Relaxed crystal structures

Pb3GeO5 (P21), relaxed in PBEsol:
{"group": "P2_1", "cell": {"a": 5.253, "b": 10.454, "c": 5.491, "beta": 93.58}, "sites": [["Pb", "2a", 0.0029, 0, 0.0237], ["Pb", "2a", 0.0048, 0.735, 0.4919], ["Pb", "2a", 0.4749, 0.2508, 0.0494], ["Ge", "2a", 0.4833, 0.0051, 0.5539], ["O", "2a", 0.1157, 0.7013, 0.8989], ["O", "2a", 0.1848, 0.5379, 0.4097], ["O", "2a", 0.3521, 0.061, 0.8254], ["O", "2a", 0.3257, 0.0927, 0.3123], ["O", "2a", 0.4329, 0.8393, 0.5232]]}

PbBeGeO4 (P63), relaxed in r2SCAN:
{"group": "P6_3", "cell": {"a": 4.976, "c": 8.859}, "sites": [["Pb", "2a", 0, 0, 0.163], ["Be", "2b", "1/3", "2/3", 0.0377], ["Ge", "2b", "1/3", "2/3", 0.4182], ["O", "2b", "1/3", "2/3", 0.2232], ["O", "6c", 0.6377, 0.6497, 0.9861]]}

SrPbGeO5 (P-1), relaxed in r2SCAN:
{"group": "P-1", "cell": {"a": 5.982, "b": 5.895, "c": 7.426, "alpha": 102.21, "beta": 104.51, "gamma": 107.54}, "sites": [["Sr", "2i", 0.6653, 0.3481, 0.231], ["Pb", "1a", 0, 0, 0], ["Pb", "1b", 0, 0, 0.5], ["Ge", "2i", 0.3192, 0.6881, 0.2566], ["O", "2i", 0.9019, 0.0808, 0.2434], ["O", "2i", 0.8912, 0.3213, 0.6138], ["O", "2i", 0.6711, 0.0884, 0.8697], ["O", "2i", 0.7492, 0.5959, 0.9262], ["O", "2i", 0.3883, 0.2646, 0.5793]]}

BaPbGeO5 (C2/c), relaxed in r2SCAN:
{"group": "C2/c", "cell": {"a": 7.207, "b": 9.849, "c": 7.527, "beta": 113.18}, "sites": [["Ba", "4e", 0, 0.3437, 0.25], ["Pb", "4a", 0, 0, 0], ["Ge", "4e", 0, 0.6904, 0.25], ["O", "4e", 0, 0.0816, 0.25], ["O", "8f", 0.1028, 0.2081, 0.6172], ["O", "8f", 0.179, 0.4196, 0.9179]]}

CaPbGeO5 (C2/c), relaxed in r2SCAN:
{"group": "C2/c", "cell": {"a": 6.892, "b": 9.325, "c": 7.376, "beta": 112.95}, "sites": [["Ca", "4e", 0, 0.3401, 0.25], ["Pb", "4a", 0, 0, 0], ["Ge", "4e", 0, 0.6804, 0.25], ["O", "4e", 0, 0.0977, 0.25], ["O", "8f", 0.1241, 0.2126, 0.63], ["O", "8f", 0.168, 0.4401, 0.9258]]}
